Relaxed structures from a DFT study of NiCl2 adsorbed on Ni-terminated δ-Ni2Si(100) (axes b < a < c)

They can include metastable forms and reference structures, such as a clean host or a free molecule. Learned potentials proposed many of the starting structures, and made any amorphous part.

A slab (Cl2Ni49Si24), relaxed in rev-vdW-DF2 with the first 32 atoms held:
75
Lattice="10.2355 0 0 -0.551 10.2207 0 0 0 22.5" pbc="T T F"
Ni 0.311 1.679 6
Ni 7.85 4.234 6
Ni 5.154 6.789 6
Ni 2.457 9.344 6
Ni 4.737 0.949 6.646
Ni 2.041 3.504 6.646
Ni 9.58 6.059 6.646
Ni 6.883 8.614 6.646
Si 9.008 0.055 6.872
Si 6.311 2.61 6.872
Si 3.615 5.165 6.872
Si 0.918 7.72 6.872
Si 2.542 1.332 7.232
Si -0.155 3.887 7.232
Si 7.384 6.443 7.232
Si 4.687 8.998 7.232
Ni 8.507 2.226 7.459
Ni 5.81 4.782 7.459
Ni 3.114 7.337 7.459
Ni 0.417 9.892 7.459
Ni 6.777 0.401 8.104
Ni 4.081 2.956 8.104
Ni 1.384 5.511 8.104
Ni 8.923 8.067 8.104
Ni 0.762 2.154 8.508
Ni 8.3 4.709 8.508
Ni 5.604 7.264 8.508
Ni 2.907 9.819 8.508
Ni 9.268 0.329 9.154
Ni 6.571 2.884 9.154
Ni 3.874 5.439 9.154
Ni 1.178 7.994 9.154
Si 4.989 1.216 9.219
Si 9.84 6.336 9.349
Si 2.296 3.796 9.365
Si 7.157 8.88 9.354
Si 3.359 7.593 9.705
Si 8.751 2.468 9.779
Si 6.026 5.037 9.792
Si 0.642 10.125 9.806
Ni 2.761 1.592 9.883
Ni 0.102 4.155 9.938
Ni 7.61 6.684 9.94
Ni 4.936 9.235 9.878
Ni 9.318 8.517 10.547
Ni 7.238 0.787 10.571
Ni 4.452 3.424 10.572
Ni 1.914 6.046 10.655
Ni 0.375 1.736 11.041
Ni 7.885 4.262 11.048
Ni 5.03 6.812 11.112
Ni 2.45 9.226 11.081
Ni 4.683 0.909 11.378
Ni 2.065 3.482 11.626
Ni 9.552 6.017 11.571
Ni 6.841 8.576 11.602
Si 6.294 2.574 11.894
Si 4.686 8.937 12.143
Si 2.485 1.299 12.189
Ni 8.505 2.174 12.22
Ni 5.774 4.754 12.228
Si 0.843 7.633 12.186
Ni 0.35 9.856 12.244
Si -0.159 3.857 12.26
Si 3.541 5.095 12.326
Si 7.354 6.411 12.27
Si 8.313 10.168 12.365
Ni 3.076 7.344 12.752
Ni 8.89 7.991 12.907
Ni 6.566 0.463 12.96
Ni 4.162 2.753 12.97
Ni 1.309 5.459 12.956
Ni 3.179 10.043 13.441
Cl 5.094 1.298 14.633
Cl 2.788 8.247 14.803

A slab (Cl2Ni49Si24), relaxed in rev-vdW-DF2 with the first 32 atoms held:
75
Lattice="10.2355 0 0 -0.551 10.2207 0 0 0 22.5" pbc="T T F"
Ni 0.311 1.679 6
Ni 7.85 4.234 6
Ni 5.154 6.789 6
Ni 2.457 9.344 6
Ni 4.737 0.949 6.646
Ni 2.041 3.504 6.646
Ni 9.58 6.059 6.646
Ni 6.883 8.614 6.646
Si 9.008 0.055 6.872
Si 6.311 2.61 6.872
Si 3.615 5.165 6.872
Si 0.918 7.72 6.872
Si 2.542 1.332 7.232
Si -0.155 3.887 7.232
Si 7.384 6.443 7.232
Si 4.687 8.998 7.232
Ni 8.507 2.226 7.459
Ni 5.81 4.782 7.459
Ni 3.114 7.337 7.459
Ni 0.417 9.892 7.459
Ni 6.777 0.401 8.104
Ni 4.081 2.956 8.104
Ni 1.384 5.511 8.104
Ni 8.923 8.067 8.104
Ni 0.762 2.154 8.508
Ni 8.3 4.709 8.508
Ni 5.604 7.264 8.508
Ni 2.907 9.819 8.508
Ni 9.268 0.329 9.154
Ni 6.571 2.884 9.154
Ni 3.874 5.439 9.154
Ni 1.178 7.994 9.154
Si 4.983 1.207 9.292
Si 2.285 3.785 9.317
Si 7.146 8.873 9.322
Si 9.837 6.331 9.357
Si 8.764 2.491 9.713
Si 6.045 5.031 9.79
Si 3.348 7.59 9.783
Si 0.646 10.146 9.792
Ni 2.769 1.59 9.903
Ni 0.088 4.143 9.949
Ni 7.618 6.686 9.947
Ni 4.938 9.251 9.916
Ni 1.798 5.977 10.537
Ni 9.371 8.488 10.529
Ni 7.28 0.861 10.575
Ni 4.453 3.425 10.562
Ni 7.912 4.199 11.04
Ni 2.521 9.412 11.038
Ni 0.218 1.731 11.11
Ni 5.189 6.822 11.059
Ni 4.727 0.935 11.53
Ni 2.018 3.469 11.553
Ni 9.537 6.03 11.598
Ni 6.853 8.618 11.561
Si 6.289 2.579 11.802
Si 8.975 0.018 12.082
Si 3.55 5.129 12.143
Si 2.521 1.333 12.222
Ni 3.079 7.344 12.219
Ni 0.418 9.862 12.2
Si -0.176 3.867 12.282
Ni 5.809 4.765 12.268
Si 7.36 6.447 12.289
Si 0.832 7.638 12.292
Si 4.691 9.006 12.259
Ni 8.452 2.256 12.627
Ni 1.363 5.468 12.882
Ni 8.87 8.072 12.879
Ni 6.763 0.38 12.984
Ni 4.049 2.96 12.963
Ni 6.302 2.741 13.992
Cl 7.952 1.51 14.777
Cl 4.446 3.025 15.122

A slab (Cl2Ni49Si24), relaxed in rev-vdW-DF2 with the first 32 atoms held:
75
Lattice="10.2355 0 0 -0.551 10.2207 0 0 0 22.5" pbc="T T F"
Ni 0.311 1.679 6
Ni 7.85 4.234 6
Ni 5.154 6.789 6
Ni 2.457 9.344 6
Ni 4.737 0.949 6.646
Ni 2.041 3.504 6.646
Ni 9.58 6.059 6.646
Ni 6.883 8.614 6.646
Si 9.008 0.055 6.872
Si 6.311 2.61 6.872
Si 3.615 5.165 6.872
Si 0.918 7.72 6.872
Si 2.542 1.332 7.232
Si -0.155 3.887 7.232
Si 7.384 6.443 7.232
Si 4.687 8.998 7.232
Ni 8.507 2.226 7.459
Ni 5.81 4.782 7.459
Ni 3.114 7.337 7.459
Ni 0.417 9.892 7.459
Ni 6.777 0.401 8.104
Ni 4.081 2.956 8.104
Ni 1.384 5.511 8.104
Ni 8.923 8.067 8.104
Ni 0.762 2.154 8.508
Ni 8.3 4.709 8.508
Ni 5.604 7.264 8.508
Ni 2.907 9.819 8.508
Ni 9.268 0.329 9.154
Ni 6.571 2.884 9.154
Ni 3.874 5.439 9.154
Ni 1.178 7.994 9.154
Si 5.005 1.208 9.318
Si 2.285 3.763 9.292
Si 9.823 6.336 9.323
Si 7.14 8.886 9.358
Si 3.364 7.608 9.712
Si 8.748 2.474 9.783
Si 6.047 5.03 9.79
Si 0.659 10.135 9.792
Ni 2.787 1.574 9.903
Ni 0.086 4.151 9.917
Ni 7.615 6.69 9.947
Ni 4.93 9.254 9.95
Ni 7.22 0.84 10.538
Ni 9.321 8.537 10.53
Ni 4.528 3.353 10.562
Ni 1.816 6.038 10.576
Ni 0.377 1.748 11.038
Ni 5.117 6.852 11.039
Ni 7.884 4.274 11.056
Ni 2.516 9.255 11.109
Ni 2.03 3.494 11.529
Ni 4.707 0.927 11.554
Ni 9.587 6.032 11.563
Ni 6.859 8.574 11.599
Si 3.587 5.143 11.803
Si 6.281 2.545 12.143
Si 0.885 7.688 12.083
Si 2.548 1.313 12.223
Ni 8.518 2.196 12.218
Ni 0.39 9.893 12.199
Si -0.143 3.896 12.26
Ni 5.797 4.782 12.265
Si 7.392 6.423 12.29
Si 4.671 8.979 12.284
Si 8.382 10.188 12.292
Ni 3.148 7.286 12.626
Ni 6.739 0.382 12.883
Ni 8.934 8.019 12.881
Ni 4.09 2.93 12.964
Ni 1.371 5.499 12.984
Ni 3.753 5.167 13.993
Cl 2.423 6.738 14.779
Cl 4.135 3.33 15.123

A slab (Cl2Ni49Si24), relaxed in rev-vdW-DF2 with the first 32 atoms held:
75
Lattice="10.2355 0 0 -0.551 10.2207 0 0 0 22.5" pbc="T T F"
Ni 0.311 1.679 6
Ni 7.85 4.234 6
Ni 5.154 6.789 6
Ni 2.457 9.344 6
Ni 4.737 0.949 6.646
Ni 2.041 3.504 6.646
Ni 9.58 6.059 6.646
Ni 6.883 8.614 6.646
Si 9.008 0.055 6.872
Si 6.311 2.61 6.872
Si 3.615 5.165 6.872
Si 0.918 7.72 6.872
Si 2.542 1.332 7.232
Si -0.155 3.887 7.232
Si 7.384 6.443 7.232
Si 4.687 8.998 7.232
Ni 8.507 2.226 7.459
Ni 5.81 4.782 7.459
Ni 3.114 7.337 7.459
Ni 0.417 9.892 7.459
Ni 6.777 0.401 8.104
Ni 4.081 2.956 8.104
Ni 1.384 5.511 8.104
Ni 8.923 8.067 8.104
Ni 0.762 2.154 8.508
Ni 8.3 4.709 8.508
Ni 5.604 7.264 8.508
Ni 2.907 9.819 8.508
Ni 9.268 0.329 9.154
Ni 6.571 2.884 9.154
Ni 3.874 5.439 9.154
Ni 1.178 7.994 9.154
Si 2.292 3.783 9.301
Si 9.835 6.329 9.339
Si 7.148 8.88 9.301
Si 5 1.226 9.371
Si 8.724 2.46 9.783
Si 6.032 5.011 9.783
Si 3.338 7.586 9.778
Si 0.654 10.13 9.778
Ni 2.781 1.59 9.897
Ni 0.071 4.129 9.924
Ni 7.613 6.681 9.924
Ni 4.932 9.251 9.897
Ni 1.79 5.977 10.534
Ni 9.366 8.497 10.534
Ni 7.163 0.839 10.602
Ni 4.497 3.365 10.602
Ni 0.356 1.702 11.047
Ni 5.174 6.835 11.047
Ni 2.53 9.422 11.04
Ni 7.881 4.266 11.055
Ni 2.005 3.498 11.519
Ni 6.88 8.578 11.519
Ni 4.731 0.943 11.63
Ni 9.555 6.033 11.575
Si 3.54 5.144 12.124
Si 8.44 10.2 12.124
Si 2.508 1.341 12.194
Ni 8.496 2.203 12.197
Ni 5.787 4.769 12.198
Ni 3.068 7.346 12.225
Si 4.699 8.964 12.194
Ni 0.429 9.847 12.225
Si 6.25 2.546 12.288
Si -0.173 3.876 12.254
Si 7.374 6.424 12.254
Si 0.829 7.626 12.294
Ni 1.359 5.461 12.894
Ni 8.874 8.04 12.894
Ni 6.831 0.252 12.988
Ni 3.929 3.002 12.988
Ni 5.497 1.751 14.281
Cl 6.726 0.21 15.186
Cl 3.892 2.895 15.186
